Relaxed structures from a DFT study of the gas-phase addition OsO4 + H2 → OsH(O)3(OH)

They can include metastable forms and fragments. Learned potentials proposed many of the starting structures.

A free molecule (2 H, 4 O and 1 Os atoms, singlet), relaxed in ωB97X-D3(BJ):
7
pbc="F F F"
Os -0.386 -0.172 0.242
H -0.35 1.46 0.452
O 1.075 0.711 -0.64
H 1.571 -0.004 -1.085
O 0.401 -1.518 -0.496
O -1.943 -0.074 -0.378
O -0.368 -0.403 1.904
